Relaxed structures: Sb(0001) on Ta2O5(111) (B-type pentoxide structure)

The metal film is strained to fit the substrate, and the learned potential PET-MAD placed it. DFT then relaxed the substrate's upper half and the film's two nearest planes, with the rest of the film rigid.

The substrate's slab alone (60 O and 24 Ta atoms), relaxed in r2SCAN+rVV10:
84
Lattice="-0.4528 7.3254 0 -13.6693 0 0 0 0 32.3664" pbc="T T F"
O -11.027 1.044 5.5
O -4.192 1.044 5.5
O -13.609 6.979 5.936
O -6.774 6.979 5.936
O -11.256 4.797 5.952
O -4.421 4.797 5.952
O -13.083 2.85 6.247
O -6.248 2.85 6.247
Ta -11.179 2.67 6.421
Ta -4.344 2.67 6.421
O -9.194 2.781 6.409
O -2.36 2.781 6.409
Ta -11.599 6.576 6.381
Ta -4.764 6.576 6.381
O -9.735 6.971 7.013
O -2.901 6.971 7.013
O -7.863 4.953 7.202
O -1.029 4.953 7.202
Ta -7.879 6.835 7.433
Ta -1.045 6.835 7.433
Ta -7.709 3.128 7.468
Ta -0.874 3.128 7.468
O -12.482 6.394 7.989
O -5.647 6.394 7.989
O -11.288 2.05 8.139
O -4.453 2.05 8.139
O -7.032 1.28 8.318
O -0.198 1.28 8.318
O -13.081 3.772 9.036
O -6.247 3.772 9.036
O -8.824 3.111 9.109
O -1.99 3.111 9.109
O -7.891 6.126 9.492
O -1.056 6.126 9.492
Ta -12.45 1.891 9.84
Ta -5.615 1.891 9.84
O -10.755 5.445 9.83
O -3.92 5.445 9.83
Ta -12.662 5.528 9.813
Ta -5.827 5.528 9.813
O -12.114 0.135 10.263
O -5.28 0.135 10.263
O -9.238 0.711 10.404
O -2.403 0.711 10.404
O -11.067 2.733 10.811
Ta -9.14 2.683 10.839
O -4.232 2.733 10.811
Ta -2.306 2.683 10.839
Ta -9.334 6.288 10.827
Ta -2.499 6.288 10.827
O -7.092 2.06 11.168
O -0.258 2.06 11.168
O -8.721 4.407 11.632
O -1.886 4.407 11.632
O -12.985 5.067 11.561
O -6.15 5.067 11.561
O -7.935 6.898 12.345
O -1.101 6.898 12.345
O -10.511 6.123 12.532
O -3.676 6.123 12.532
O -9.328 1.796 12.663
O -2.493 1.796 12.663
Ta -7.096 1.354 13.222
Ta -0.262 1.354 13.222
Ta -7.249 5.06 13.211
Ta -0.414 5.06 13.211
O -7.101 3.235 13.466
O -0.267 3.235 13.466
O -12.075 1.213 13.639
O -5.24 1.213 13.639
Ta -10.617 5.515 14.248
Ta -3.783 5.515 14.248
Ta -10.212 1.607 14.268
Ta -3.377 1.607 14.268
O -12.605 5.409 14.27
O -5.771 5.409 14.27
O -8.715 5.336 14.426
O -1.88 5.336 14.426
O -8.198 1.205 14.716
O -1.363 1.205 14.716
O -10.549 3.386 14.707
O -3.714 3.386 14.707
O -10.776 7.147 15.161
O -3.941 7.147 15.161

The strained film alone (36 Sb atoms), relaxed in r2SCAN+rVV10:
36
Lattice="-0.4528 7.3254 0 -13.6693 0 0 0 0 32.3664" pbc="T T F"
Sb -10.21 2.762 17.229
Sb -5.654 2.762 17.229
Sb -1.098 2.762 17.229
Sb -12.715 6.425 17.229
Sb -8.159 6.425 17.229
Sb -3.602 6.425 17.229
Sb -10.051 0.29 18.718
Sb -5.495 0.29 18.718
Sb -0.938 0.29 18.718
Sb -12.556 3.952 18.718
Sb -7.999 3.952 18.718
Sb -3.443 3.952 18.718
Sb -12.236 1.38 21.016
Sb -7.68 1.38 21.016
Sb -3.123 1.38 21.016
Sb -10.184 5.043 21.016
Sb -5.628 5.043 21.016
Sb -1.072 5.043 21.016
Sb -10.034 2.601 22.526
Sb -5.477 2.601 22.526
Sb -0.921 2.601 22.526
Sb -12.538 6.264 22.526
Sb -7.982 6.264 22.526
Sb -3.425 6.264 22.526
Sb -9.883 0.16 24.798
Sb -5.326 0.16 24.798
Sb -0.77 0.16 24.798
Sb -12.387 3.822 24.798
Sb -7.831 3.822 24.798
Sb -3.274 3.822 24.798
Sb -12.236 1.38 26.308
Sb -7.68 1.38 26.308
Sb -3.123 1.38 26.308
Sb -10.184 5.043 26.308
Sb -5.628 5.043 26.308
Sb -1.072 5.043 26.308
